Relaxed point defects in CuInMo2O8 (P-1)

Each is one defect in a periodic cell, named by the atoms that it adds and removes. Nearby atoms may have rearranged, and its site needn't be the most stable one. Unless it was free, the lattice is the bulk crystal's, which may come from another functional.

O in place of one Cu atom (Cu7In8Mo16O65, charge -1), loosely relaxed in r2SCAN:
96
Lattice="-4.392 -9.9342 -0.0802 -10.8824 0.0463 0.0642 -0.4089 0.0259 -14.6631" pbc="T T T"
O -14.177 -8.913 -14.156
O -8.7 -8.792 -14.24
Cu -8.357 -5.071 -14.1
O -11.884 -3.972 -14.114
O -6.727 -4.155 -13.917
O -6.338 -9.26 -12.681
Mo -7.965 -8.513 -12.678
Mo -13.473 -8.49 -12.607
Mo -11.17 -3.601 -12.558
O -11.826 -9.157 -12.486
O -9.536 -4.367 -12.453
Mo -5.897 -3.622 -12.47
O -13.424 -6.717 -12.44
O -7.866 -6.74 -12.384
O -4.241 -4.287 -12.414
O -11.05 -1.832 -12.355
O -5.836 -1.841 -12.393
O -8.962 -9.23 -11.428
O -14.469 -9.137 -11.312
O -12.209 -4.219 -11.292
O -6.805 -4.216 -11.081
In -3.124 -5.396 -10.961
In -0.955 -0.44 -11.025
In -6.385 -0.373 -10.927
In -8.53 -5.449 -10.755
O -2.715 -1.604 -10.684
O -10.321 -6.576 -10.536
O -8.191 -1.49 -10.537
O -4.898 -6.516 -10.44
O -6.17 -8.936 -9.782
O -11.328 -8.922 -9.493
O -9.307 -3.886 -9.538
O -3.719 -3.944 -9.513
O -12.882 -6.391 -9.44
O -5.308 -1.501 -9.444
O -10.802 -1.406 -9.358
Mo -3.669 -2.192 -9.325
Mo -5.83 -7.301 -9.195
Mo -11.309 -7.168 -9.184
O -7.467 -6.468 -9.208
Mo -9.184 -2.145 -9.25
O -4.542 -7.755 -7.879
O -10.364 -6.592 -7.79
O -2.862 -1.716 -7.823
O -8.385 -1.765 -7.711
Cu -8.773 -7.412 -7.464
O -5.317 -6.598 -7.386
Cu -12.196 -2.48 -7.275
Cu -6.748 -2.433 -7.321
O -12.512 -7.941 -7.109
O -7.26 -8.314 -6.977
O -5.121 -3.108 -6.924
O -10.593 -3.217 -6.844
Mo -11.911 -7.634 -5.528
Mo -6.549 -7.59 -5.499
Mo -4.327 -2.757 -5.377
O -10.285 -8.368 -5.338
O -6.747 -5.836 -5.267
O -2.695 -3.473 -5.318
Mo -9.832 -2.689 -5.329
O -11.827 -5.89 -5.154
O -9.858 -0.934 -5.163
O -4.924 -8.165 -5.098
O -8.176 -3.309 -5.128
O -4.206 -1.023 -5.071
O -12.955 -8.359 -4.301
O -7.54 -8.256 -4.192
O -5.298 -3.44 -4.087
O -10.785 -3.324 -3.993
In -14.713 -9.398 -3.761
In -9.269 -9.425 -3.818
In -12.535 -4.52 -3.718
In -7.126 -4.512 -3.668
O -3.415 -5.749 -3.491
O -6.643 -0.702 -3.449
O -1.256 -0.656 -3.42
O -8.929 -5.605 -3.23
O -6.024 -5.736 -2.285
O -2.325 -3.106 -2.314
O -9.982 -8.11 -2.235
O -4.357 -8.148 -2.164
O -7.634 -3.077 -2.165
O -9.26 -0.654 -2.221
O -3.856 -0.593 -2.152
Mo -4.362 -6.354 -2.141
O -11.589 -5.616 -2.081
Mo -7.597 -1.296 -2.101
Mo -2.219 -1.327 -2.12
Mo -9.936 -6.33 -1.993
O -3.611 -5.779 -0.663
O -1.431 -0.931 -0.604
O -6.835 -0.757 -0.614
O -9.257 -6 -0.422
Cu -9.718 -9.702 -0.334
Cu -4.385 -9.835 -0.186
Cu -12.905 -4.885 -0.201

O in place of one Mo atom (Cu8In8Mo15O65, charge -2, atomic moments summing to 1.8 μB), loosely relaxed in r2SCAN:
96
Lattice="-4.392 -9.9342 -0.0802 -10.8824 0.0463 0.0642 -0.4089 0.0259 -14.6631" pbc="T T T"
Cu -8.428 -5.097 -14.118
Cu -10.902 -9.712 -14.033
O -8.942 -9.132 -14.03
O -6.87 -4.06 -13.972
Cu -0.69 -0.213 -13.998
Cu -13.588 -5.681 -13.942
O -12.297 -4.054 -13.926
O -14.512 -8.998 -13.659
O -6.466 -9.236 -12.613
Mo -8.134 -8.561 -12.597
O -11.418 -9.054 -12.453
O -13.861 -8.773 -12.457
O -8.103 -6.743 -12.513
O -4.379 -4.403 -12.521
O -9.733 -4.334 -12.502
Mo -5.989 -3.661 -12.506
Mo -11.398 -3.585 -12.514
O -11.278 -1.776 -12.501
O -13.036 -6.369 -12.373
O -5.792 -1.906 -12.325
O -8.888 -9.198 -11.159
O -14.559 -9.057 -11.246
O -6.919 -4.27 -11.124
O -12.279 -3.988 -11.066
In -3.156 -5.477 -10.993
In -0.955 -0.394 -10.998
In -8.699 -5.414 -10.915
In -6.457 -0.347 -10.901
O -2.764 -1.522 -10.649
O -10.469 -6.522 -10.522
O -5.039 -6.504 -10.513
O -8.231 -1.576 -10.499
O -3.834 -3.947 -9.635
O -5.987 -8.948 -9.542
O -9.313 -3.95 -9.476
O -11.447 -8.936 -9.387
O -7.651 -6.537 -9.395
Mo -3.743 -2.205 -9.367
O -10.831 -1.465 -9.364
O -5.386 -1.501 -9.409
Mo -11.43 -7.184 -9.219
Mo -5.997 -7.207 -9.245
O -13.079 -6.464 -9.238
Mo -9.215 -2.206 -9.209
O -2.928 -1.799 -7.837
O -10.581 -6.714 -7.722
O -5.18 -6.745 -7.709
O -8.374 -1.77 -7.681
Cu -3.439 -7.292 -7.582
Cu -6.687 -2.412 -7.453
Cu -8.938 -7.422 -7.37
Cu -12.179 -2.43 -7.358
O -7.295 -8.129 -7.034
O -5.101 -3.177 -7.002
O -10.54 -3.094 -6.952
O -12.787 -8.075 -6.94
Mo -6.42 -7.641 -5.552
Mo -11.879 -7.607 -5.495
Mo -4.249 -2.69 -5.524
Mo -9.67 -2.637 -5.462
O -4.806 -8.376 -5.378
O -10.247 -8.342 -5.421
O -2.604 -3.389 -5.423
O -11.793 -5.855 -5.257
O -8.065 -3.399 -5.31
O -4.177 -0.938 -5.293
O -6.397 -5.899 -5.245
O -9.596 -0.896 -5.164
O -7.395 -8.296 -4.247
O -10.645 -3.283 -4.153
O -5.195 -3.32 -4.188
O -12.805 -8.232 -4.139
In -9.187 -9.441 -3.897
In -14.593 -9.382 -3.774
In -6.991 -4.466 -3.768
In -12.44 -4.43 -3.803
O -3.346 -5.625 -3.658
O -6.569 -0.68 -3.606
O -1.066 -0.648 -3.399
O -8.736 -5.608 -3.345
O -9.914 -8.064 -2.451
O -4.339 -7.996 -2.396
O -2.223 -3.074 -2.429
Mo -4.246 -6.223 -2.261
O -11.431 -5.585 -2.325
O -5.891 -5.546 -2.299
O -7.6 -3.026 -2.328
O -3.739 -0.61 -2.34
Mo -7.464 -1.256 -2.199
Mo -2.119 -1.319 -2.153
O -9.094 -0.541 -2.226
Mo -9.818 -6.313 -2.142
O -3.414 -5.734 -0.815
O -6.585 -0.804 -0.767
O -1.47 -0.972 -0.575
O -9.234 -6.032 -0.526

O in place of one Mo atom (Cu8In8Mo15O65, charge -4, atomic moments summing to 1.9 μB), loosely relaxed in r2SCAN:
96
Lattice="-4.392 -9.9342 -0.0802 -10.8824 0.0463 0.0642 -0.4089 0.0259 -14.6631" pbc="T T T"
Cu -4.951 -9.801 -14.256
Cu -8.48 -5.026 -14.104
O -8.885 -9.161 -13.998
O -6.847 -4.047 -13.99
O -11.924 -3.361 -14.027
Cu -6.319 -0.034 -14.022
O -14.646 -9.164 -12.931
O -13.221 -6.378 -12.874
Cu -13.099 -8.149 -12.827
O -6.432 -9.275 -12.555
O -11.55 -9.141 -12.627
O -9.658 -4.379 -12.567
Mo -8.08 -8.611 -12.547
O -4.414 -4.249 -12.481
Mo -6.022 -3.56 -12.518
Mo -11.239 -3.428 -12.476
O -8.058 -6.799 -12.448
O -5.914 -1.763 -12.441
O -10.94 -1.76 -11.923
O -12.338 -4.157 -11.316
In -4.695 -9.784 -11.193
O -8.957 -9.226 -11.158
In -3.107 -5.6 -11.195
O -6.987 -4.154 -11.145
In -8.716 -5.407 -10.909
In -6.502 -0.275 -10.885
O -5.098 -6.429 -10.719
O -13.332 -7.763 -10.64
O -10.52 -6.535 -10.596
O -2.843 -1.624 -10.635
O -8.362 -1.375 -10.642
O -6.141 -8.906 -9.797
O -14.337 -8.495 -9.839
O -3.857 -4.06 -9.747
O -9.486 -3.821 -9.662
O -5.491 -1.634 -9.493
Mo -5.959 -7.196 -9.4
O -7.607 -6.458 -9.413
Mo -3.8 -2.329 -9.416
O -11.385 -8.954 -9.333
Mo -11.533 -7.156 -9.29
Mo -9.276 -2.085 -9.327
O -10.857 -1.24 -9.219
O -12.895 -5.965 -9.011
Cu -3.351 -7.01 -8.07
O -8.316 -1.811 -7.862
O -5.204 -6.931 -7.788
O -10.602 -6.796 -7.795
Cu -1.196 -2.141 -7.847
O -3.031 -1.969 -7.806
Cu -6.611 -2.442 -7.704
Cu -8.99 -7.568 -7.442
O -7.348 -8.281 -7.104
O -5.156 -3.333 -7.037
O -12.934 -7.938 -6.879
O -10.625 -2.942 -6.936
Mo -6.42 -7.714 -5.687
Mo -4.268 -2.762 -5.609
O -4.818 -8.45 -5.452
O -10.313 -8.393 -5.492
Mo -11.933 -7.589 -5.494
Mo -9.725 -2.661 -5.454
O -6.411 -5.959 -5.419
O -8.147 -3.494 -5.444
O -4.228 -1 -5.365
O -2.67 -3.493 -5.329
O -11.807 -5.847 -5.174
O -9.504 -0.929 -5.129
O -7.399 -8.324 -4.349
O -5.259 -3.353 -4.272
O -12.822 -8.23 -4.108
O -10.691 -3.298 -4.127
In -9.193 -9.468 -3.997
In -7.034 -4.54 -3.937
In -14.589 -9.386 -3.815
In -12.463 -4.438 -3.678
O -8.799 -5.684 -3.562
O -6.551 -0.71 -3.572
O -1.069 -0.694 -3.555
O -3.303 -5.584 -3.259
O -9.902 -8.113 -2.51
O -7.724 -3.098 -2.501
O -4.458 -8.117 -2.415
O -6.084 -5.663 -2.432
O -3.692 -0.579 -2.4
O -11.351 -5.583 -2.26
O -2.111 -2.994 -2.293
Mo -9.752 -6.355 -2.237
Mo -7.515 -1.35 -2.242
Mo -2.046 -1.225 -2.191
O -9.111 -0.556 -2.224
Mo -4.456 -6.341 -2.133
O -8.976 -6.06 -0.706
O -6.674 -1.058 -0.744
O -1.304 -0.658 -0.712
O -4.051 -6.058 -0.518

O in place of one Mo atom (Cu8In8Mo15O65, charge -1, atomic moments summing to 1 μB), loosely relaxed in r2SCAN:
96
Lattice="-4.392 -9.9342 -0.0802 -10.8824 0.0463 0.0642 -0.4089 0.0259 -14.6631" pbc="T T T"
Cu -8.382 -5.059 -14.198
Cu -10.801 -9.722 -14.029
O -8.961 -9.145 -14.023
O -6.83 -4.063 -13.976
Cu -0.676 -0.258 -14.003
Cu -13.584 -5.56 -13.921
O -12.318 -4.079 -13.912
O -14.489 -9.082 -13.639
O -6.479 -9.234 -12.588
Mo -8.147 -8.569 -12.572
O -11.362 -9.054 -12.488
O -13.903 -8.817 -12.456
O -8.104 -6.764 -12.483
O -4.341 -4.354 -12.496
O -9.741 -4.316 -12.486
Mo -11.406 -3.602 -12.488
Mo -5.971 -3.64 -12.504
O -11.301 -1.8 -12.464
O -13.116 -6.353 -12.399
O -5.821 -1.877 -12.337
O -14.568 -9.139 -11.291
O -8.879 -9.197 -11.126
O -6.905 -4.258 -11.133
O -12.257 -4.019 -11.03
In -1.033 -0.431 -10.964
In -3.181 -5.458 -10.94
In -8.694 -5.401 -10.905
In -6.467 -0.35 -10.873
O -2.824 -1.563 -10.628
O -10.473 -6.507 -10.524
O -5.04 -6.531 -10.545
O -8.257 -1.543 -10.516
O -3.851 -3.967 -9.575
O -5.999 -8.952 -9.545
O -9.303 -3.926 -9.481
O -11.445 -8.919 -9.404
O -7.638 -6.525 -9.404
O -10.854 -1.461 -9.366
O -5.422 -1.508 -9.384
Mo -5.99 -7.207 -9.25
Mo -3.782 -2.219 -9.312
Mo -11.428 -7.17 -9.215
O -13.08 -6.46 -9.25
Mo -9.225 -2.18 -9.211
O -2.927 -1.774 -7.819
O -10.567 -6.698 -7.727
O -5.157 -6.729 -7.737
O -8.385 -1.729 -7.697
Cu -14.319 -7.277 -7.502
Cu -8.928 -7.417 -7.363
Cu -1.316 -2.489 -7.366
Cu -6.724 -2.416 -7.41
O -7.276 -8.13 -7.056
O -12.755 -8.078 -6.98
O -5.104 -3.154 -7.024
O -10.54 -3.094 -6.95
Mo -6.419 -7.642 -5.563
Mo -11.859 -7.609 -5.525
Mo -4.247 -2.691 -5.533
Mo -9.673 -2.645 -5.457
O -4.795 -8.357 -5.375
O -10.222 -8.337 -5.448
O -2.601 -3.394 -5.444
O -11.785 -5.859 -5.269
O -6.403 -5.897 -5.27
O -8.057 -3.393 -5.333
O -4.175 -0.943 -5.291
O -9.599 -0.905 -5.152
O -7.387 -8.292 -4.253
O -12.795 -8.242 -4.183
O -5.196 -3.331 -4.206
O -10.631 -3.298 -4.143
In -9.177 -9.431 -3.914
In -14.582 -9.376 -3.779
In -6.993 -4.469 -3.792
In -12.431 -4.432 -3.826
O -3.346 -5.63 -3.662
O -6.571 -0.67 -3.608
O -1.059 -0.637 -3.386
O -8.743 -5.605 -3.347
O -2.228 -3.072 -2.454
O -9.911 -8.062 -2.45
O -4.295 -7.992 -2.369
O -7.608 -3.019 -2.351
Mo -4.241 -6.219 -2.268
O -11.436 -5.594 -2.326
O -5.893 -5.574 -2.326
O -3.736 -0.611 -2.347
Mo -7.458 -1.255 -2.208
Mo -2.121 -1.322 -2.159
O -9.077 -0.524 -2.21
Mo -9.819 -6.31 -2.144
O -3.428 -5.689 -0.815
O -6.572 -0.821 -0.766
O -1.485 -1.001 -0.562
O -9.236 -6.019 -0.521

O in place of one Mo atom (Cu8In8Mo15O65, charge -3, atomic moments summing to 1 μB), loosely relaxed in r2SCAN:
96
Lattice="-4.392 -9.9342 -0.0802 -10.8824 0.0463 0.0642 -0.4089 0.0259 -14.6631" pbc="T T T"
O -8.46 -8.961 -14.277
Cu -11.064 -9.661 -14.097
Cu -5.454 -9.694 -14.08
Cu -8.436 -4.97 -14.086
O -12.085 -3.758 -14.052
O -6.895 -3.845 -13.932
O -14.566 -8.86 -13.758
Cu -14.033 -7.031 -13.681
O -13.866 -9.494 -12.636
O -10.361 -8.84 -12.635
Mo -8.314 -8.492 -12.626
O -4.388 -4.408 -12.612
O -9.663 -4.213 -12.563
Mo -11.335 -3.44 -12.565
O -6.52 -9.12 -12.512
O -8.167 -6.659 -12.525
Mo -5.934 -3.56 -12.491
O -12.959 -6.51 -12.372
O -11.249 -1.662 -12.372
O -5.63 -1.829 -12.219
O -14.422 -9.022 -11.418
O -12.31 -4.006 -11.206
In -3.113 -5.43 -11.145
O -6.858 -4.183 -11.111
In -8.672 -5.306 -10.97
In -0.933 -0.188 -10.981
O -8.626 -9.188 -10.937
In -6.153 -0.165 -10.889
O -5.018 -6.432 -10.593
O -7.997 -1.292 -10.566
O -10.472 -6.34 -10.471
O -2.608 -1.494 -10.485
O -3.839 -3.923 -9.737
O -9.323 -3.702 -9.717
O -11.426 -8.805 -9.483
O -5.896 -8.797 -9.439
O -7.646 -6.394 -9.403
Mo -9.063 -1.99 -9.354
Mo -5.967 -7.046 -9.274
O -13.101 -6.359 -9.277
Mo -3.651 -2.229 -9.307
O -5.295 -1.48 -9.253
O -10.642 -1.194 -9.347
Mo -11.455 -7.059 -9.227
O -5.156 -6.508 -7.769
O -8.279 -1.833 -7.758
O -10.664 -6.618 -7.678
Cu -6.487 -2.312 -7.75
O -2.862 -2.043 -7.717
Cu -3.463 -7.17 -7.569
Cu -8.934 -7.166 -7.545
Cu -12.128 -2.72 -7.275
O -7.346 -7.893 -7.05
O -12.827 -8.017 -6.995
O -10.483 -3.373 -6.918
O -5.175 -3.285 -6.839
O -4.899 -8.511 -5.604
Mo -6.463 -7.659 -5.531
Mo -11.961 -7.635 -5.491
Mo -9.666 -2.8 -5.45
O -10.358 -8.409 -5.382
Mo -4.309 -2.782 -5.395
O -8.039 -3.49 -5.26
O -2.67 -3.501 -5.253
O -9.634 -1.032 -5.297
O -4.264 -1.013 -5.255
O -6.256 -5.967 -5.054
O -11.882 -5.907 -5.122
O -7.466 -8.386 -4.288
O -12.961 -8.328 -4.219
O -10.639 -3.366 -4.102
In -14.741 -9.522 -3.981
O -5.246 -3.347 -4.015
In -9.265 -9.503 -3.863
In -7.019 -4.507 -3.657
In -12.455 -4.471 -3.627
O -1.206 -0.795 -3.634
O -6.658 -0.712 -3.479
O -8.759 -5.699 -3.429
O -3.325 -5.654 -3.243
O -4.711 -8.101 -2.756
O -9.935 -8.119 -2.407
O -9.311 -0.618 -2.356
O -7.742 -3.065 -2.257
O -2.176 -3.091 -2.264
O -3.781 -0.674 -2.345
O -11.378 -5.609 -2.21
Mo -7.675 -1.284 -2.155
Mo -2.121 -1.312 -2.204
Mo -4.449 -6.456 -2.149
Mo -9.771 -6.364 -2.134
O -5.995 -5.578 -2.122
O -1.321 -0.755 -0.765
O -9.03 -6.034 -0.603
O -7.009 -0.754 -0.637
O -3.797 -6.556 -0.542

O in place of one In atom (Cu8In7Mo16O65, charge -1), loosely relaxed in r2SCAN:
96
Lattice="-4.392 -9.9342 -0.0802 -10.8824 0.0463 0.0642 -0.4089 0.0259 -14.6631" pbc="T T T"
Cu -10.465 -9.824 -14.312
O -14.21 -9.519 -14.232
Cu -11.42 -0.529 -14.202
O -8.885 -8.901 -14.052
Cu -13.465 -5.505 -13.88
Cu -8.397 -4.999 -13.909
O -12.149 -4.021 -13.802
O -6.806 -4.153 -13.424
O -12.919 -7.216 -13.231
Mo -13.367 -8.857 -12.852
O -11.753 -9.684 -12.659
O -4.191 -4.31 -12.74
O -6.464 -9.077 -12.503
Mo -8.13 -8.447 -12.537
O -11.182 -1.567 -12.459
O -8.135 -6.653 -12.377
O -9.588 -4.18 -12.402
Mo -11.251 -3.411 -12.422
O -3.274 -5.203 -12.24
Mo -5.851 -3.739 -12.011
O -5.723 -1.964 -12.018
O -14.434 -8.998 -11.438
O -9.099 -9.107 -11.226
O -12.037 -3.81 -10.984
In -0.938 -0.272 -10.927
O -2.785 -1.415 -10.775
In -6.463 -0.394 -10.75
In -8.784 -5.345 -10.725
O -6.986 -4.206 -10.74
O -5.441 -6.494 -10.588
O -10.659 -6.327 -10.629
O -8.253 -1.549 -10.392
O -4.436 -3.744 -10.278
O -11.709 -8.807 -9.67
Mo -3.81 -2.256 -9.613
O -6.087 -8.942 -9.509
Mo -11.566 -7.063 -9.299
O -9.43 -3.858 -9.349
O -10.803 -1.279 -9.286
Mo -6.164 -7.182 -9.222
O -7.895 -6.592 -9.235
O -5.311 -1.278 -9.155
O -13.15 -6.358 -9.138
Mo -9.253 -2.126 -9.067
O -2.86 -2.555 -8.184
O -10.658 -6.773 -7.789
O -5.209 -6.703 -7.761
Cu -3.407 -7.124 -7.748
Cu -6.493 -2.107 -7.677
O -8.315 -1.712 -7.592
Cu -9.023 -7.484 -7.355
Cu -12.309 -2.983 -7.09
O -7.334 -8.118 -6.985
O -10.476 -3.032 -6.963
O -12.896 -8.042 -6.867
O -5.175 -3.115 -6.819
O -10.242 -8.344 -5.491
Mo -11.901 -7.607 -5.485
Mo -6.425 -7.629 -5.53
Mo -9.619 -2.61 -5.452
O -4.813 -8.37 -5.37
O -2.567 -3.402 -5.447
Mo -4.248 -2.693 -5.401
O -8.022 -3.367 -5.269
O -11.789 -5.854 -5.245
O -6.366 -5.885 -5.231
O -9.576 -0.868 -5.151
O -4.139 -0.931 -5.242
O -7.401 -8.268 -4.214
O -10.623 -3.272 -4.167
O -12.772 -8.24 -4.098
O -5.148 -3.31 -4.023
In -9.22 -9.392 -3.902
In -14.607 -9.38 -3.78
In -6.952 -4.466 -3.754
In -12.399 -4.428 -3.782
O -3.305 -5.637 -3.633
O -6.574 -0.65 -3.484
O -8.718 -5.607 -3.366
O -1.115 -0.6 -3.316
O -2.289 -3.061 -2.476
O -9.869 -8.009 -2.387
O -4.318 -8.005 -2.381
O -5.854 -5.561 -2.264
O -11.361 -5.525 -2.263
O -7.638 -3.071 -2.305
O -3.827 -0.606 -2.324
Mo -4.21 -6.238 -2.242
Mo -7.538 -1.302 -2.158
O -9.175 -0.62 -2.25
Mo -9.747 -6.255 -2.102
Mo -2.214 -1.315 -2.146
O -3.362 -5.804 -0.787
O -6.811 -0.915 -0.624
O -9.073 -5.893 -0.524
O -1.673 -1.035 -0.505

O in place of one In atom (Cu8In7Mo16O65, charge -3), loosely relaxed in r2SCAN:
96
Lattice="-4.392 -9.9342 -0.0802 -10.8824 0.0463 0.0642 -0.4089 0.0259 -14.6631" pbc="T T T"
Cu -11.401 -0.369 -14.272
O -14.248 -9.303 -14.161
Cu -8.612 -4.9 -14.116
Cu -13.409 -5.335 -14.021
O -7.271 -3.607 -13.974
Cu -6.041 -0.2 -13.976
O -8.927 -9.008 -13.944
O -12.006 -4.045 -13.871
O -4.668 -4.141 -13.17
O -13.097 -7.002 -12.961
Mo -13.439 -8.676 -12.722
Mo -6.21 -3.414 -12.59
O -11.797 -9.444 -12.537
O -6.455 -9.099 -12.47
Mo -8.116 -8.457 -12.496
O -3.593 -4.694 -12.504
O -8.086 -6.658 -12.432
Mo -11.244 -3.423 -12.414
O -11.215 -1.58 -12.435
O -9.556 -4.139 -12.344
O -5.797 -1.657 -12.304
O -14.48 -8.965 -11.297
O -9.034 -9.048 -11.11
O -6.84 -4.179 -11.128
O -12.044 -3.917 -11.01
In -0.931 -0.305 -10.915
In -8.643 -5.332 -10.796
In -6.428 -0.319 -10.739
O -10.498 -6.349 -10.563
O -2.736 -1.441 -10.582
O -8.218 -1.536 -10.497
O -5.174 -6.505 -10.417
O -3.922 -3.778 -9.611
O -6 -8.95 -9.469
O -11.597 -8.781 -9.534
O -7.727 -6.53 -9.3
O -9.182 -3.881 -9.326
Mo -3.72 -2.137 -9.283
O -10.78 -1.395 -9.316
Mo -11.444 -7.025 -9.231
O -13.02 -6.287 -9.178
O -5.394 -1.37 -9.225
Mo -6.028 -7.196 -9.146
Mo -9.164 -2.124 -9.136
Cu -3.352 -6.928 -7.875
O -10.589 -6.681 -7.693
O -2.901 -1.899 -7.688
O -8.29 -1.574 -7.682
O -5.19 -6.788 -7.574
Cu -6.59 -2.242 -7.563
Cu -8.921 -7.375 -7.454
Cu -12.117 -2.479 -7.296
O -7.329 -8.183 -7.054
O -5.151 -3.239 -6.976
O -10.439 -3.085 -6.965
O -12.886 -7.987 -6.912
Mo -6.414 -7.714 -5.591
O -10.325 -8.51 -5.478
Mo -11.925 -7.69 -5.481
Mo -4.237 -2.78 -5.536
O -4.848 -8.528 -5.374
O -2.622 -3.548 -5.402
Mo -9.661 -2.731 -5.395
O -8.062 -3.488 -5.262
O -4.165 -1.032 -5.253
O -6.366 -5.991 -5.166
O -11.745 -5.954 -5.148
O -9.572 -0.998 -5.084
O -7.429 -8.381 -4.309
O -5.191 -3.4 -4.194
O -12.864 -8.345 -4.139
O -10.681 -3.389 -4.131
In -9.222 -9.504 -3.933
In -14.646 -9.47 -3.752
In -12.469 -4.531 -3.754
In -6.948 -4.546 -3.722
O -3.34 -5.753 -3.576
O -6.591 -0.743 -3.482
O -8.734 -5.673 -3.356
O -1.126 -0.76 -3.356
O -9.931 -8.107 -2.471
O -4.458 -8.121 -2.378
O -2.305 -3.17 -2.389
O -7.648 -3.117 -2.303
O -3.816 -0.679 -2.312
Mo -4.261 -6.354 -2.19
O -11.391 -5.595 -2.229
O -5.866 -5.561 -2.18
O -9.181 -0.656 -2.191
Mo -9.793 -6.364 -2.131
Mo -2.207 -1.411 -2.128
Mo -7.54 -1.347 -2.126
O -3.373 -6 -0.744
O -6.759 -0.921 -0.629
O -9.116 -6.105 -0.537
O -1.611 -1.075 -0.516

O in place of one In atom (Cu8In7Mo16O65, charge -2, atomic moments summing to 0.9 μB), loosely relaxed in r2SCAN:
96
Lattice="-4.392 -9.9342 -0.0802 -10.8824 0.0463 0.0642 -0.4089 0.0259 -14.6631" pbc="T T T"
Cu -11.322 -0.516 -14.307
O -14.112 -9.539 -14.207
Cu -13.297 -5.346 -14.157
Cu -6.009 -0.035 -14.152
O -8.852 -8.966 -13.984
Cu -8.511 -4.871 -14.001
O -12.017 -3.945 -13.908
O -7.072 -3.742 -13.651
O -12.896 -7.125 -13.385
O -4.55 -4.351 -13.27
Mo -13.302 -8.74 -12.879
O -3.462 -5.037 -12.712
O -11.685 -9.503 -12.577
O -6.388 -8.99 -12.484
Mo -8.068 -8.406 -12.522
O -8.103 -6.607 -12.437
Mo -11.249 -3.376 -12.418
O -11.136 -1.548 -12.43
O -9.608 -4.148 -12.329
Mo -5.952 -3.537 -12.326
O -5.686 -1.76 -12.21
O -14.37 -8.861 -11.456
O -8.989 -9.032 -11.156
O -12.149 -3.828 -11.06
O -6.9 -4.198 -10.983
In -0.827 -0.185 -10.947
O -4.366 -3.659 -10.75
O -2.658 -1.33 -10.755
In -8.685 -5.33 -10.748
In -6.341 -0.336 -10.743
O -10.543 -6.341 -10.552
O -5.177 -6.448 -10.413
O -8.12 -1.526 -10.414
Mo -3.71 -2.366 -9.794
O -5.948 -8.915 -9.471
O -11.54 -8.838 -9.528
O -7.747 -6.547 -9.28
O -9.302 -3.839 -9.346
O -10.698 -1.267 -9.345
Mo -11.449 -7.073 -9.213
O -5.193 -1.399 -9.24
Mo -6.025 -7.159 -9.145
O -13.044 -6.385 -9.115
Mo -9.146 -2.096 -9.103
O -2.846 -2.992 -8.414
Cu -3.371 -7.028 -7.773
Cu -6.446 -2.02 -7.762
O -10.589 -6.716 -7.689
O -5.203 -6.731 -7.584
O -8.282 -1.698 -7.589
Cu -8.919 -7.401 -7.442
Cu -12.396 -3.161 -7.098
O -7.35 -8.199 -6.965
O -10.549 -3.017 -6.924
O -12.904 -8.008 -6.795
O -5.156 -2.986 -6.799
Mo -6.479 -7.668 -5.502
O -10.348 -8.474 -5.354
Mo -11.948 -7.661 -5.371
O -2.613 -3.482 -5.439
Mo -9.724 -2.658 -5.391
O -4.889 -8.43 -5.279
Mo -4.271 -2.721 -5.325
O -6.447 -5.919 -5.192
O -8.135 -3.437 -5.227
O -11.762 -5.909 -5.096
O -4.082 -0.981 -5.056
O -9.627 -0.918 -5.088
O -7.479 -8.276 -4.18
O -10.737 -3.301 -4.1
O -12.872 -8.288 -4.004
O -5.24 -3.387 -4.016
In -9.253 -9.422 -3.785
In -14.664 -9.443 -3.712
In -12.49 -4.485 -3.716
In -7.052 -4.521 -3.717
O -3.402 -5.707 -3.637
O -6.589 -0.721 -3.385
O -8.846 -5.617 -3.294
O -1.173 -0.666 -3.273
O -2.431 -3.093 -2.456
O -4.429 -8.073 -2.328
O -9.982 -8.028 -2.314
Mo -4.308 -6.303 -2.24
O -5.946 -5.607 -2.231
O -7.697 -3.123 -2.247
O -9.212 -0.664 -2.169
O -3.839 -0.564 -2.155
O -11.495 -5.527 -2.11
Mo -7.576 -1.358 -2.069
Mo -2.253 -1.358 -2.073
Mo -9.866 -6.275 -2.028
O -3.427 -5.862 -0.817
O -9.16 -5.945 -0.466
O -1.611 -1.152 -0.457
O -6.82 -0.977 -0.545
